Relaxed point defects in Ca4GeTe2 (I-42d)

Each is one defect in a periodic cell, named by the atoms that it adds and removes. Nearby atoms may have rearranged, and its site needn't be the most stable one. Unless it was free, the lattice is the bulk crystal's, which may come from another functional.

One Te vacancy (Ca40Ge10Te19), relaxed in r2SCAN+rVV10:
69
Lattice="-9.2216 -9.2216 0 0 9.2216 9.4945 -13.8323 -4.6108 -14.2417" pbc="T T T"
Ge -13.824 -4.599 -14.221
Ca -14.435 -6.351 -11.477
Ca -13.277 -2.878 -11.47
Te -16.174 -3.612 -10.672
Ca -19.065 -12.088 -9.948
Ca -17.844 -6.368 -9.906
Ge -18.438 -9.25 -9.552
Ca -21.312 -8.609 -9.151
Te -14.854 -6.915 -8.311
Te -12.828 -2.3 -8.313
Ca -12.091 -5.214 -7.518
Ca -15.57 -3.999 -7.508
Ge -18.444 -4.58 -7.054
Ca -9.827 -1.748 -6.763
Ca -17.841 -7.462 -6.709
Te -11.524 1.014 -5.965
Te -16.145 -10.221 -5.936
Te -16.142 -1.015 -5.917
Ca -14.434 -7.476 -5.136
Ca -13.211 -1.73 -5.145
Ca -14.424 1.745 -5.134
Ge -13.815 -4.605 -4.756
Ca -10.947 -5.206 -4.368
Ca -16.659 -3.98 -4.356
Ca -20.126 -4.978 -4.299
Ca -7.478 -3.998 -4.348
Te -17.426 -6.889 -3.557
Te -10.222 -2.286 -3.565
Ca -10.967 -8.61 -2.772
Ca -16.657 -0.622 -2.758
Ca -7.487 -0.584 -2.75
Ca -10.96 0.655 -2.8
Ge -13.81 0.006 -2.368
Ge -4.613 -0.007 -2.368
Ca -14.45 -6.358 -1.977
Ca -13.217 -2.874 -1.993
Te -11.548 -5.618 -1.196
Te -16.141 -3.592 -1.197
Te -6.909 -3.637 -1.161
Te -11.519 3.636 -1.208
Ca -8.661 -6.345 -0.393
Ca -9.825 -2.865 -0.396
Ca -8.615 2.878 -0.378
Ge -9.215 0.004 0.001
Ca -6.361 -0.653 0.427
Ca -15.567 -0.614 0.394
Ca -12.087 0.595 0.376
Ca -2.886 0.592 0.384
Te -12.816 -2.313 1.187
Te -3.591 -2.327 1.184
Te -5.627 2.291 1.195
Ca -6.296 -4.241 1.929
Ca -12.099 -5.225 1.99
Ca -6.352 5.209 1.987
Ge -9.214 -4.621 2.36
Ge -9.222 4.605 2.368
Ca -9.818 -1.745 2.762
Ca -8.613 1.731 2.766
Te -6.916 -1.018 3.591
Te -11.53 1.009 3.551
Ca -13.229 -1.735 4.358
Ca -5.237 1.751 4.397
Ge -4.612 4.618 4.758
Ca -1.745 4.007 5.148
Te -10.236 -2.303 5.937
Te -8.215 2.303 5.936
Ca -7.481 -0.611 6.782
Ca -4.004 6.345 7.507
Ca -5.233 2.87 7.581
